Relaxed point defects in Li5Rb27Si32 (P1)

Each is one defect in a periodic cell, named by the atoms that it adds and removes. Nearby atoms may have rearranged, and its site needn't be the most stable one. Unless it was free, the lattice is the bulk crystal's, which may come from another functional.

Si in place of one Rb atom (Li5Rb26Si33, charge -3), relaxed in r2SCAN:
64
Lattice="-12.7855 0.0015 -0.0265 -0.2024 -0.1358 -12.9352 0.058 -12.9926 -0.0151" pbc="T T T"
Li -12.396 -12.778 -12.952
Rb -12.418 -6.48 -12.894
Rb -2.795 -10.687 -12.39
Rb -3.05 -3.977 -12.449
Si -8.42 -5.495 -12.311
Si -10.163 -11.796 -12.206
Si -6.634 -3.858 -12.169
Si -11.909 -10.159 -11.953
Rb -7.332 -13.004 -10.951
Rb -6.328 -9.227 -10.658
Si -8.408 -3.843 -10.586
Si -6.795 -5.607 -10.496
Rb -11.728 -2.662 -10.545
Si -11.728 -12.051 -10.395
Si -10.08 -10.321 -10.369
Rb -2.038 -0.514 -9.984
Rb -3.385 -6.959 -9.902
Li -0.28 -9.954 -9.59
Rb -9.973 -6.974 -9.407
Rb -5.425 -2.656 -9.045
Si -4.645 -11.848 -8.947
Si -2.889 -10.262 -8.864
Si -0.368 -5.518 -8.925
Si -2.021 -3.796 -8.933
Si -4.794 -9.941 -7.455
Si -0.2 -3.623 -7.396
Rb -9.349 -3.689 -7.265
Rb -8.48 -10.257 -7.198
Si -1.938 -5.281 -7.082
Si -3.19 -11.7 -6.985
Li -5.699 -12.682 -6.742
Rb -12.023 -12.403 -6.693
Li -12.133 -6.153 -6.538
Rb -5.669 -6.087 -6.354
Si -8.285 -0.643 -6.084
Rb -1.936 -8.581 -5.956
Si -9.489 -6.942 -5.851
Si -11.25 -8.607 -5.77
Si -6.534 -2.326 -5.8
Rb -3.003 -2.075 -5.814
Si -6.537 -0.335 -4.427
Rb -6.163 -9.699 -4.168
Rb -11.495 -3.146 -4.206
Si -9.538 -8.557 -4.1
Si -11.186 -6.828 -4.096
Si -8.168 -2.021 -4.108
Rb -1.769 -5.46 -3.471
Rb -3.367 -11.883 -3.243
Rb -7.935 -5.393 -3.007
Rb -9.183 -11.92 -2.825
Si -3.005 -8.494 -2.57
Rb -12.516 -9.754 -2.532
Si -4.782 -6.875 -2.513
Si -1.742 -2.12 -2.545
Si -0.084 -0.402 -2.447
Rb -5.227 -1.533 -1.647
Si -4.907 -8.889 -1.192
Si -12.732 -2.343 -1.01
Si -5.964 -10.883 -0.749
Rb -9.25 -2.103 -0.684
Rb -8.671 -8.669 -0.61
Si -3.249 -7.195 -0.574
Si -1.71 -0.723 -0.641
Li -5.682 -6.182 -0.11

Si in place of one Rb atom (Li5Rb26Si33, charge -2, atomic moments summing to 0.3 μB), relaxed in r2SCAN:
64
Lattice="-12.7855 0.0015 -0.0265 -0.2024 -0.1358 -12.9352 0.058 -12.9926 -0.0151" pbc="T T T"
Li -12.395 -12.785 -12.956
Rb -12.35 -6.438 -12.837
Rb -2.769 -10.664 -12.381
Rb -3.037 -3.976 -12.422
Si -10.135 -11.778 -12.282
Si -8.425 -5.503 -12.299
Si -6.636 -3.871 -12.158
Si -11.872 -10.147 -11.971
Rb -7.431 -13.079 -10.794
Rb -6.347 -9.247 -10.632
Si -8.403 -3.859 -10.568
Si -6.792 -5.626 -10.489
Rb -11.72 -2.675 -10.539
Si -11.629 -12.042 -10.417
Si -10.003 -10.295 -10.439
Rb -1.979 -0.503 -9.963
Rb -3.377 -6.959 -9.885
Li -0.246 -9.967 -9.599
Rb -9.969 -6.975 -9.383
Si -4.639 -11.852 -8.963
Rb -5.393 -2.678 -9.038
Si -2.876 -10.267 -8.88
Si -0.362 -5.525 -8.917
Si -2.013 -3.8 -8.936
Si -4.782 -9.938 -7.472
Si -0.195 -3.621 -7.397
Rb -8.501 -10.251 -7.202
Rb -9.351 -3.677 -7.245
Si -1.935 -5.278 -7.077
Si -3.189 -11.707 -7.007
Li -5.699 -12.686 -6.748
Rb -12.025 -12.42 -6.683
Li -12.138 -6.152 -6.53
Rb -5.694 -6.061 -6.4
Si -8.281 -0.621 -6.071
Rb -1.949 -8.577 -5.958
Si -11.263 -8.617 -5.751
Si -9.507 -6.947 -5.837
Si -6.524 -2.301 -5.79
Rb -2.998 -2.095 -5.83
Si -6.537 -0.317 -4.413
Rb -6.18 -9.679 -4.199
Rb -11.51 -3.138 -4.199
Si -9.549 -8.56 -4.086
Si -11.2 -6.832 -4.079
Si -8.167 -2.013 -4.105
Rb -1.765 -5.474 -3.469
Rb -3.304 -11.96 -3.367
Rb -7.958 -5.384 -3.014
Rb -9.25 -11.938 -2.888
Rb -12.535 -9.751 -2.518
Si -3.094 -8.549 -2.536
Si -4.789 -6.866 -2.538
Si -1.763 -2.127 -2.537
Si -0.112 -0.4 -2.45
Rb -5.24 -1.576 -1.65
Si -4.991 -8.773 -1.109
Si -12.759 -2.326 -0.994
Si -5.926 -10.867 -0.813
Rb -8.66 -8.647 -0.655
Rb -9.27 -2.126 -0.687
Si -3.227 -7.192 -0.589
Si -1.741 -0.705 -0.646
Li -5.689 -6.162 -0.093

Si in place of one Li atom (Li4Rb27Si33, charge +3), relaxed in r2SCAN:
64
Lattice="-12.7855 0.0015 -0.0265 -0.2024 -0.1358 -12.9352 0.058 -12.9926 -0.0151" pbc="T T T"
Rb -12.409 -6.407 -12.8
Rb -2.554 -10.374 -12.483
Rb -3.064 -3.842 -12.445
Si -9.887 -11.725 -12.254
Si -8.379 -5.32 -12.27
Si -6.578 -3.688 -12.17
Si -11.739 -10.179 -12.072
Rb -6.434 -9.2 -10.619
Rb -11.615 -2.723 -10.621
Si -11.496 -12.07 -10.498
Si -6.679 -5.472 -10.505
Si -8.292 -3.709 -10.516
Si -10.006 -10.198 -10.409
Rb -1.931 -0.51 -10.155
Rb -3.427 -6.999 -10.027
Li -0.193 -10.008 -9.699
Rb -8.228 -0.221 -9.558
Rb -9.738 -6.878 -9.505
Si -4.726 -11.906 -9.169
Si -2.957 -10.289 -9.022
Rb -5.253 -2.565 -9.041
Si -0.17 -5.869 -8.82
Si -1.653 -4.048 -8.764
Si -4.842 -10.094 -7.551
Si -3.193 -11.873 -7.268
Si -12.655 -3.867 -7.286
Rb -8.493 -10.151 -7.229
Rb -9.138 -3.521 -7.186
Si -1.757 -5.485 -6.922
Rb -12.152 -12.378 -6.783
Li -5.663 -12.604 -6.624
Si -12.149 -6.174 -6.554
Rb -5.685 -6.043 -6.44
Si -11.526 -8.485 -6.036
Si -9.735 -6.73 -6.013
Rb -2.18 -8.761 -5.948
Rb -2.849 -2.088 -5.878
Si -8.227 -0.435 -5.879
Si -6.412 -2.064 -5.683
Si -9.89 -8.373 -4.349
Rb -6.238 -9.669 -4.177
Si -11.491 -6.672 -4.228
Rb -11.519 -3.019 -4.051
Si -8.189 -2.024 -4.094
Si -6.591 -0.253 -4.074
Rb -3.256 -12.01 -3.638
Rb -1.846 -5.437 -3.418
Rb -9.653 -12.002 -3.001
Rb -8.162 -5.383 -2.931
Si -3.307 -8.567 -2.584
Si -4.907 -6.791 -2.567
Rb -12.758 -9.672 -2.492
Rb -5.157 -3.099 -2.536
Si -1.772 -2.075 -2.541
Si -0.216 -0.271 -2.504
Si -5.095 -8.647 -1.005
Si -0.044 -2.102 -0.891
Si -1.892 -0.515 -0.755
Si -3.285 -7.046 -0.747
Rb -8.624 -8.523 -0.619
Rb -9.188 -1.989 -0.645
Rb -5.593 -12.639 -0.222
Li -12.13 -12.586 -0.079
Li -5.718 -6.097 -0.065

Si in place of one Li atom (Li4Rb27Si33, charge -1), relaxed in r2SCAN:
64
Lattice="-12.7855 0.0015 -0.0265 -0.2024 -0.1358 -12.9352 0.058 -12.9926 -0.0151" pbc="T T T"
Li -12.376 -12.584 -12.902
Rb -2.299 -10.126 -12.441
Rb -2.956 -3.789 -12.372
Si -9.853 -11.76 -12.338
Si -11.38 -9.852 -12.317
Si -8.4 -5.379 -12.279
Si -6.589 -3.768 -12.037
Rb -6.562 -9.224 -10.538
Si -6.771 -5.642 -10.48
Rb -11.727 -2.942 -10.547
Si -11.11 -12.502 -10.398
Si -9.954 -10.362 -10.388
Si -8.357 -3.876 -10.434
Si -12.399 -10.517 -10.294
Rb -3.38 -6.907 -10.126
Rb -1.961 -0.336 -10.042
Rb -10.116 -7.025 -9.455
Rb -8.215 -0.541 -9.38
Si -3.549 -10.352 -9.212
Si -5.115 -12.099 -8.968
Si -1.944 -3.696 -8.968
Si -0.457 -5.561 -8.882
Rb -5.303 -2.81 -8.854
Si -5.144 -10.182 -7.444
Si -3.342 -11.784 -7.324
Si -0.239 -3.709 -7.306
Si -2.135 -5.238 -7.17
Rb -8.66 -10.24 -7.073
Rb -12.215 -12.177 -7.044
Rb -1.646 -8.722 -7.033
Rb -9.346 -3.677 -7.042
Li -5.796 -12.673 -6.49
Rb -5.685 -6.394 -6.474
Li -12.131 -6.092 -6.515
Si -9.474 -6.967 -5.861
Rb -2.928 -2.022 -5.885
Si -11.299 -8.539 -5.664
Si -8.312 -0.534 -5.718
Si -6.516 -2.166 -5.538
Rb -6.228 -9.658 -4.086
Si -11.132 -6.679 -4.094
Rb -11.615 -2.93 -4.12
Si -9.573 -8.483 -4.024
Si -6.616 -0.297 -3.974
Si -8.23 -2.05 -3.889
Rb -3.224 -11.893 -3.701
Rb -1.772 -5.524 -3.713
Rb -9.703 -11.929 -2.999
Rb -8.097 -5.405 -2.992
Rb -12.688 -9.508 -2.643
Si -3.256 -8.509 -2.617
Si -4.891 -6.782 -2.523
Si -1.785 -1.98 -2.473
Rb -5.125 -3.133 -2.426
Si -0.26 -0.141 -2.449
Si -4.922 -8.593 -0.901
Si -0.024 -1.958 -0.859
Si -3.155 -6.931 -0.825
Rb -8.384 -8.521 -0.74
Si -1.904 -0.413 -0.679
Rb -9.191 -1.987 -0.493
Rb -11.918 -6.104 -0.312
Rb -5.531 -12.508 -0.06
Li -5.659 -6.098 -0.025

Si in place of one Li atom (Li4Rb27Si33, charge -3), relaxed in r2SCAN:
64
Lattice="-12.7855 0.0015 -0.0265 -0.2024 -0.1358 -12.9352 0.058 -12.9926 -0.0151" pbc="T T T"
Rb -12.338 -6.315 -12.882
Rb -2.307 -10.464 -12.476
Rb -3.022 -3.858 -12.463
Si -8.423 -5.35 -12.262
Si -9.891 -11.658 -12.232
Si -6.62 -3.722 -12.194
Si -11.668 -10.073 -12.046
Rb -11.786 -2.586 -10.661
Si -11.559 -11.984 -10.551
Rb -6.461 -9.203 -10.567
Si -6.734 -5.489 -10.511
Si -8.336 -3.709 -10.539
Si -9.911 -10.103 -10.292
Rb -1.89 -0.407 -10.231
Rb -3.395 -6.973 -10.036
Li -12.631 -9.773 -9.639
Rb -8.344 -0.192 -9.531
Rb -9.914 -6.807 -9.366
Si -4.796 -11.912 -9.105
Rb -5.281 -2.559 -9.083
Si -3.037 -10.278 -9.024
Si -0.381 -5.62 -9.022
Si -1.95 -3.816 -9
Si -4.877 -10.085 -7.49
Si -0.129 -3.768 -7.457
Si -3.205 -11.841 -7.247
Si -1.954 -5.359 -7.183
Rb -9.305 -3.624 -7.163
Rb -8.527 -10.107 -7.107
Rb -12.101 -12.341 -6.806
Li -5.683 -12.614 -6.612
Li -12.15 -6.206 -6.568
Rb -5.697 -6.079 -6.498
Rb -2.008 -8.702 -6.027
Rb -2.83 -2.111 -5.965
Si -8.255 -0.477 -5.879
Si -9.536 -6.924 -5.791
Si -11.298 -8.6 -5.696
Si -6.453 -2.114 -5.705
Rb -11.577 -3.14 -4.202
Rb -6.206 -9.664 -4.097
Si -8.199 -2.035 -4.077
Si -6.585 -0.281 -4.105
Si -9.573 -8.556 -4.043
Si -11.212 -6.821 -4.025
Rb -3.199 -12.053 -3.64
Rb -1.706 -5.584 -3.602
Rb -9.726 -12.038 -2.913
Rb -8.167 -5.42 -2.92
Si -1.838 -2.247 -2.643
Si -0.212 -0.411 -2.621
Rb -12.585 -9.79 -2.472
Si -3.245 -8.595 -2.535
Si -4.832 -6.803 -2.503
Rb -5.162 -3.143 -2.544
Si -0.012 -2.2 -1.001
Si -4.997 -8.644 -0.914
Si -1.842 -0.617 -0.813
Si -3.184 -7.038 -0.73
Rb -8.602 -8.515 -0.589
Rb -9.32 -1.866 -0.585
Si -12.116 -12.621 -0.162
Rb -5.565 -12.598 -0.208
Li -5.692 -6.111 -0.039

Si in place of one Li atom (Li4Rb27Si33, charge +2, atomic moments summing to 0.3 μB), relaxed in r2SCAN:
64
Lattice="-12.7855 0.0015 -0.0265 -0.2024 -0.1358 -12.9352 0.058 -12.9926 -0.0151" pbc="T T T"
Rb -12.5 -6.45 -12.607
Rb -2.534 -10.361 -12.484
Rb -3.056 -3.848 -12.438
Si -9.88 -11.727 -12.256
Si -8.405 -5.31 -12.25
Si -6.592 -3.689 -12.152
Si -11.722 -10.164 -12.088
Rb -6.444 -9.21 -10.627
Rb -11.593 -2.691 -10.585
Si -11.492 -12.015 -10.483
Si -6.701 -5.489 -10.502
Si -8.289 -3.712 -10.478
Si -9.972 -10.166 -10.442
Rb -1.896 -0.521 -10.133
Rb -3.511 -7.011 -10.006
Li -12.889 -9.816 -9.696
Rb -9.823 -6.834 -9.454
Rb -8.221 -0.236 -9.541
Si -4.73 -11.93 -9.168
Si -2.962 -10.307 -9.044
Si -1.508 -4.142 -8.984
Rb -5.19 -2.633 -9.009
Si -0.407 -6.226 -8.687
Si -4.83 -10.107 -7.554
Si -3.181 -11.88 -7.279
Rb -8.454 -10.152 -7.245
Si -12.811 -3.925 -7.197
Rb -9.208 -3.584 -7.098
Si -1.984 -5.395 -7.009
Rb -12.131 -12.271 -6.792
Li -5.657 -12.605 -6.623
Si -12.122 -6.155 -6.573
Rb -5.69 -6.026 -6.39
Si -11.364 -8.426 -6.235
Rb -2.081 -8.71 -6.04
Si -9.474 -6.883 -5.958
Rb -2.833 -2.096 -5.894
Si -8.236 -0.433 -5.869
Si -6.421 -2.058 -5.674
Si -9.993 -8.524 -4.307
Si -11.279 -6.551 -4.331
Rb -6.292 -9.611 -4.203
Rb -11.547 -2.986 -4.068
Si -8.187 -2.01 -4.073
Si -6.595 -0.236 -4.071
Rb -3.263 -11.987 -3.661
Rb -1.759 -5.468 -3.477
Rb -9.671 -12 -2.995
Rb -8.177 -5.399 -2.93
Si -3.315 -8.549 -2.618
Si -4.897 -6.765 -2.562
Rb -12.769 -9.625 -2.516
Rb -5.155 -3.106 -2.534
Si -1.786 -2.067 -2.518
Si -0.25 -0.247 -2.489
Si -5.089 -8.643 -1.02
Si -0.057 -2.071 -0.872
Si -3.273 -7.047 -0.758
Rb -8.651 -8.504 -0.664
Si -1.919 -0.502 -0.736
Rb -9.209 -2.003 -0.641
Rb -5.585 -12.648 -0.223
Li -12.132 -12.571 -0.069
Li -5.727 -6.094 -0.064

One interstitial Li atom (Li11Rb54Si64, charge +1), relaxed in r2SCAN:
129
Lattice="-12.5831 0.1373 12.9087 12.7275 12.9911 0.0416 -0.2604 12.8568 -12.9201" pbc="T T T"
Si 5.911 20.515 -10.474
Si 1.19 13.934 -10.444
Si 2.697 15.794 -10.396
Rb -1.956 12.499 -10.134
Li -0.26 16.009 -9.654
Rb 2.786 19.135 -9.326
Si 10.789 22.17 -8.976
Rb 7.425 23.344 -8.966
Si -0.137 9.239 -7.449
Si 7.665 15.866 -7.447
Si -3.28 14.123 -7.269
Rb 4.055 15.825 -7.093
Si 10.751 20.665 -7.137
Rb 3.418 22.256 -7.066
Li -5.726 13.311 -6.601
Rb 0.53 13.594 -6.638
Li 0.541 19.775 -6.503
Rb 6.98 19.883 -6.387
Rb 10.582 17.329 -6.066
Rb -2.112 17.351 -6.055
Rb -2.87 10.853 -5.942
Si 4.444 12.483 -5.808
Si 3.135 18.953 -5.75
Si 1.333 17.325 -5.614
Si 6.261 23.833 -5.631
Si 1.493 6.085 -4.236
Rb 1.135 9.878 -4.11
Si -6.634 12.703 -4.108
Rb 6.399 16.352 -4.104
Si 4.496 10.915 -4.013
Si 6.092 12.691 -4.017
Si 3.048 17.391 -3.954
Si 1.446 19.161 -4.011
Rb 1.118 22.777 -4.043
Si 4.489 23.924 -4.041
Rb -3.335 14.012 -3.673
Rb -1.76 7.466 -3.585
Rb 9.419 13.997 -3.649
Rb -1.842 20.468 -3.573
Rb 2.996 14.005 -2.963
Rb 4.529 20.509 -2.936
Rb -5.164 9.854 -2.556
Si 9.395 17.419 -2.556
Si -3.427 17.455 -2.586
Rb 0.057 3.368 -2.519
Si -1.792 10.947 -2.508
Si -0.264 12.778 -2.49
Si 7.831 19.217 -2.529
Rb -0.003 16.427 -2.402
Si -5.22 17.408 -0.998
Si 7.616 17.377 -0.956
Si -0.066 10.977 -0.861
Si -0.159 23.901 -0.902
Si -3.27 5.963 -0.766
Si 10.856 12.503 -0.764
Si -3.392 19 -0.765
Rb -9.295 10.989 -0.667
Si -1.949 12.526 -0.739
Rb 3.506 11.01 -0.611
Rb 4.013 17.495 -0.555
Li -5.726 6.939 -0.094
Rb -5.787 13.296 -0.146
Rb 7.203 13.264 -0.13
Li -12.234 13.409 -0.084
Li -5.858 19.924 -0.061
Li 0.453 13.496 0.018
Rb 0.43 19.854 0.204
Rb 0.525 6.801 0.314
Rb -2.341 2.788 0.426
Rb -2.54 15.803 0.374
Rb -2.851 9.303 0.544
Rb -2.948 22.311 0.528
Si -8.187 7.885 0.616
Si 4.498 7.837 0.674
Si -6.391 9.52 0.743
Si -9.794 14.382 0.69
Si 6.323 9.45 0.8
Si 1.205 2.945 0.889
Si 2.74 14.396 0.955
Si 1.058 16.126 1.228
Rb -6.175 4.071 2.374
Si -6.497 7.715 2.372
Si 4.588 9.44 2.439
Si -8.109 9.476 2.395
Rb -11.512 10.407 2.357
Rb -6.404 16.991 2.356
Rb 1.259 10.515 2.462
Si 3.05 16.084 2.578
Rb -3.176 6.239 2.947
Rb -1.819 12.658 2.855
Si 1.374 14.373 2.941
Rb -3.345 19.271 2.92
Li -0.748 15.925 3.215
Rb -9.634 6.507 3.434
Rb -8.172 12.876 3.471
Rb 4.69 12.884 3.47
Si -4.602 1.238 3.791
Si -3.214 15.88 3.831
Si -2.814 2.84 3.881
Si -4.839 14.149 3.858
Si -0.166 7.587 3.985
Si -1.746 9.375 3.978
Rb -5.109 10.517 3.958
Si -0.243 20.489 3.951
Li 1.588 16.714 4.643
Si -4.636 3.061 5.412
Si 0.052 9.439 5.559
Si -3.183 14.313 5.637
Rb -8.146 2.906 5.836
Si -1.765 7.843 5.796
Rb -9.1 9.415 5.836
Li -11.993 6.881 6.282
Li -5.663 13.482 6.378
Rb -5.447 7.033 6.504
Rb 0.738 13.396 6.521
Si -9.381 6.017 6.965
Rb -2.737 11.023 7.003
Si -11.165 4.345 7.137
Si 4.72 12.602 7.055
Si -6.326 11.002 7.294
Rb -6.053 3.483 8.773
Si -9.45 4.48 8.781
Rb -9.494 1.123 9.887
Rb -8.077 7.624 9.916
Si -4.748 6.382 10.342
Rb -5.016 9.959 10.392
Si -1.636 11.045 10.381
Si -0.063 12.841 10.377
Rb -8.533 4.627 12.263

One Li vacancy (Li9Rb54Si64, charge -1), relaxed in r2SCAN:
127
Lattice="-12.5831 0.1373 12.9087 12.7275 12.9911 0.0416 -0.2604 12.8568 -12.9201" pbc="T T T"
Si 1.399 13.912 -10.584
Si 2.931 15.729 -10.542
Si 5.94 20.497 -10.476
Rb -1.854 12.697 -9.869
Rb 2.85 19.143 -9.391
Si 10.725 22.202 -8.951
Rb 7.394 23.374 -8.925
Rb -0.059 16.566 -8.804
Si 7.785 15.871 -7.461
Si -0.194 9.171 -7.437
Si -3.539 14.258 -7.253
Rb 3.863 15.691 -7.068
Si 10.644 20.657 -7.144
Rb 3.383 22.266 -7.042
Li -5.929 13.354 -6.558
Li 0.505 19.815 -6.476
Rb 6.946 19.888 -6.408
Rb -2.785 11.007 -5.983
Rb -2.392 17.314 -5.955
Rb 10.584 17.353 -6.013
Si 4.586 12.442 -5.846
Si 3.094 18.995 -5.777
Si 1.234 17.436 -5.565
Si 6.207 23.838 -5.598
Rb 1.093 10.054 -4.216
Rb 6.385 16.322 -4.12
Rb 1.081 22.878 -4.076
Si 1.479 6.23 -4.035
Si 4.53 10.914 -4.026
Si -6.7 12.674 -4.045
Si 6.161 12.652 -3.993
Si 3.02 17.421 -3.993
Si 1.482 19.251 -3.966
Si 4.456 23.874 -3.975
Rb -1.822 7.484 -3.613
Rb -3.375 13.942 -3.635
Rb 9.418 13.972 -3.559
Rb -1.849 20.451 -3.54
Rb 2.867 13.961 -3.192
Rb 4.518 20.517 -2.887
Rb 0.059 3.368 -2.501
Rb -5.2 9.821 -2.517
Si -1.868 10.888 -2.501
Rb -0.015 16.364 -2.467
Si -3.404 17.387 -2.531
Si 9.384 17.394 -2.535
Si 7.792 19.168 -2.506
Si -0.349 12.715 -2.407
Si -0.134 10.846 -0.866
Si -5.157 17.348 -0.913
Si 7.627 17.332 -0.914
Si -0.135 23.879 -0.868
Si -3.285 5.956 -0.767
Si -2.009 12.394 -0.664
Si -3.34 18.955 -0.732
Rb -9.308 10.928 -0.617
Rb 3.498 11.021 -0.622
Si 10.881 12.478 -0.642
Rb 4.009 17.432 -0.611
Rb -5.86 13.386 -0.159
Rb 0.648 6.842 -0.073
Li -5.783 6.87 -0.051
Li -12.153 13.396 -0.066
Rb 7.149 13.339 -0.022
Li 0.504 13.369 0
Li -5.815 19.897 -0.031
Rb 0.484 19.851 0.156
Rb -2.216 2.842 0.507
Si -9.573 14.338 0.531
Rb -2.431 15.712 0.482
Rb -2.904 9.238 0.56
Rb -2.935 22.293 0.601
Si -8.291 7.765 0.701
Si 4.529 7.843 0.668
Si 2.935 14.368 0.736
Si 1.421 2.913 0.778
Si -6.469 9.381 0.803
Si 6.34 9.46 0.832
Si 1.099 15.931 0.929
Rb -11.572 10.415 2.416
Rb 1.218 10.361 2.394
Rb -6.308 16.953 2.422
Rb 6.319 16.971 2.372
Si -6.614 7.599 2.463
Si -8.194 9.383 2.45
Si 4.602 9.41 2.463
Si 1.335 14.063 2.518
Si 2.852 15.915 2.561
Rb -3.305 6.264 2.876
Rb -1.793 12.607 2.876
Rb -3.351 19.17 2.947
Li -0.102 16.175 3.307
Rb -8.1 12.849 3.458
Rb 4.562 12.851 3.503
Rb 2.897 19.266 3.606
Si -4.885 1.188 3.848
Si -3.262 2.934 3.854
Si -4.677 14.166 3.861
Si -2.934 15.809 3.949
Si -0.363 20.469 3.942
Si -0.2 7.509 3.965
Si -1.793 9.288 3.961
Rb -5.141 10.475 3.961
Si -5.052 3.041 5.428
Si 0.002 9.375 5.527
Si -3.131 14.262 5.744
Si -1.805 7.757 5.779
Rb -9.163 9.458 5.849
Rb 4.175 15.944 5.87
Rb 0.634 13.701 6.325
Li -12.062 6.919 6.37
Rb -5.665 6.948 6.381
Li -5.573 13.461 6.396
Rb -2.713 10.963 7.047
Si -9.453 6.144 7.099
Si 4.625 12.576 7.147
Si -11.251 4.525 7.273
Si -6.239 10.932 7.342
Rb -6.153 3.459 8.823
Si -9.505 4.589 8.901
Rb -9.549 1.159 9.897
Rb -8.028 7.687 9.926
Si -4.736 6.306 10.402
Rb -4.993 9.929 10.445
Si -0.09 12.844 10.447
Si -1.655 11.046 10.467
Rb -8.421 4.664 12.258
